Relaxed surfaces of LiBr (P63/mmc)

Miller indices refer to the conventional cell with roughly a = 3.9 Å, c = 6.5 Å. A slab's termination, or an adsorbate's site, needn't be the most stable one. Unless it was free, the lattice is the bulk crystal's, which may come from another functional.

A (11-24) slab (18 Br and 18 Li atoms), relaxed in r2SCAN:
36
Lattice="6.6497 0 0 0 10.0143 0 0 0 23.9184" pbc="T T F"
Br 0.918 1.702 6.986
Br 5.732 6.709 6.986
Li 0.144 4.151 7.342
Li 6.506 9.158 7.342
Br 4.354 0.14 8.233
Br 2.296 5.147 8.233
Li 2.989 2.411 8.316
Li 3.661 7.418 8.316
Li 6.549 1.265 9.441
Li 0.1 6.272 9.441
Br 5.506 3.71 9.497
Br 1.143 8.717 9.497
Br 2.182 2.213 10.747
Li 3.285 4.707 10.685
Br 4.468 7.22 10.747
Li 3.365 9.714 10.685
Br 5.519 0.743 11.959
Li 0 3.247 11.959
Br 1.131 5.75 11.959
Li 0 8.254 11.959
Li 3.365 1.786 13.233
Br 4.468 4.281 13.171
Li 3.285 6.794 13.233
Br 2.182 9.288 13.171
Br 1.143 2.783 14.422
Br 5.506 7.791 14.422
Li 6.549 0.221 14.478
Li 0.1 5.229 14.478
Li 3.661 4.083 15.602
Li 2.989 9.09 15.602
Br 4.354 1.346 15.686
Br 2.296 6.353 15.686
Li 6.506 2.342 16.576
Li 0.144 7.349 16.576
Br 5.732 4.792 16.932
Br 0.918 9.799 16.932

A (10-11) slab (20 Br and 20 Li atoms), relaxed in r2SCAN:
40
Lattice="7.4879 0 0 -1.9685 7.4218 0 0 0 28.8263" pbc="T T F"
Li 5.337 7.349 7.739
Br 4.031 3.047 8.23
Br 3.066 6.758 8.229
Br 0.413 2.095 8.672
Li 1.793 4.361 8.65
Br -0.501 5.829 8.668
Li 2.764 0.818 8.76
Li 5.466 1.604 9.883
Li 4.528 5.016 9.883
Br 2.148 4.536 11.245
Br 3.157 0.84 11.287
Li -0.226 5.92 11.427
Li 0.761 2.167 11.474
Br 5.922 3.562 11.673
Br 4.933 7.262 11.655
Li 2.587 6.626 12.918
Li 3.549 2.941 12.954
Br 1.17 2.298 14.18
Br 0.193 6.008 14.181
Li 5.331 7.366 14.367
Li 6.306 3.665 14.46
Br 4.947 1.31 14.647
Br 3.956 5.022 14.645
Li 2.569 0.667 15.873
Li 1.562 4.404 15.908
Br 0.195 0.047 17.154
Br -0.784 3.769 17.171
Li 5.357 1.441 17.352
Li 4.375 5.11 17.399
Br 2.96 2.768 17.539
Br 2.001 6.494 17.581
Li 0.651 2.004 18.943
Li -0.379 6.014 18.944
Li 3.354 2.791 20.067
Br 5.704 1.514 20.154
Br 4.65 5.201 20.159
Li 2.357 6.669 20.176
Br 2.086 0.562 20.597
Br 1.083 4.272 20.597
Li 6.3 3.681 21.087

A (10-12) slab (14 Br and 14 Li atoms), relaxed in r2SCAN:
28
Lattice="3.8392 0 0 0 9.2492 0 0 0 28.6962" pbc="T T F"
Br 1.92 0.236 7.065
Li 0 1.896 7.506
Br 1.92 4.222 7.687
Li 1.92 6.843 7.746
Br 0 7.173 9.382
Li 0 4.427 9.576
Li 1.92 9.197 9.7
Br 0 1.783 10.128
Br 1.92 4.777 11.642
Li 1.92 2.096 12.073
Li 0 6.644 12.064
Br 1.92 8.62 12.414
Br 0 2.4 13.967
Li 1.92 4.312 14.348
Li 0 8.937 14.348
Br 0 6.224 14.729
Br 1.92 0.004 16.282
Li 0 1.98 16.632
Li 1.92 6.528 16.623
Br 1.92 3.847 17.054
Br 0 6.842 18.568
Li 1.92 8.676 18.996
Li 0 4.198 19.12
Br 0 1.451 19.314
Li 1.92 1.781 20.95
Br 1.92 4.403 21.009
Li 0 6.728 21.19
Br 1.92 8.388 21.631

A (11-20) slab (14 Br and 14 Li atoms), relaxed in r2SCAN:
28
Lattice="6.4287 0 0 0 6.6497 0 0 0 25.5777" pbc="T T F"
Br 1.607 1.391 6.905
Br 4.822 5.259 6.905
Li 0 3.325 7.441
Li 3.214 3.325 7.441
Li 0 0 8.617
Li 3.214 0 8.617
Br 4.822 2.09 8.969
Br 1.607 4.56 8.969
Br 1.607 1.168 10.85
Br 4.822 5.482 10.85
Li 0 3.325 10.973
Li 3.214 3.325 10.973
Li 0 0 12.789
Li 3.214 0 12.789
Br 4.822 2.187 12.789
Br 1.607 4.462 12.789
Li 0 3.325 14.605
Li 3.214 3.325 14.605
Br 1.607 1.168 14.727
Br 4.822 5.482 14.727
Br 4.822 2.09 16.608
Br 1.607 4.56 16.608
Li 0 0 16.961
Li 3.214 0 16.961
Li 0 3.325 18.137
Li 3.214 3.325 18.137
Br 1.607 1.391 18.672
Br 4.822 5.259 18.672
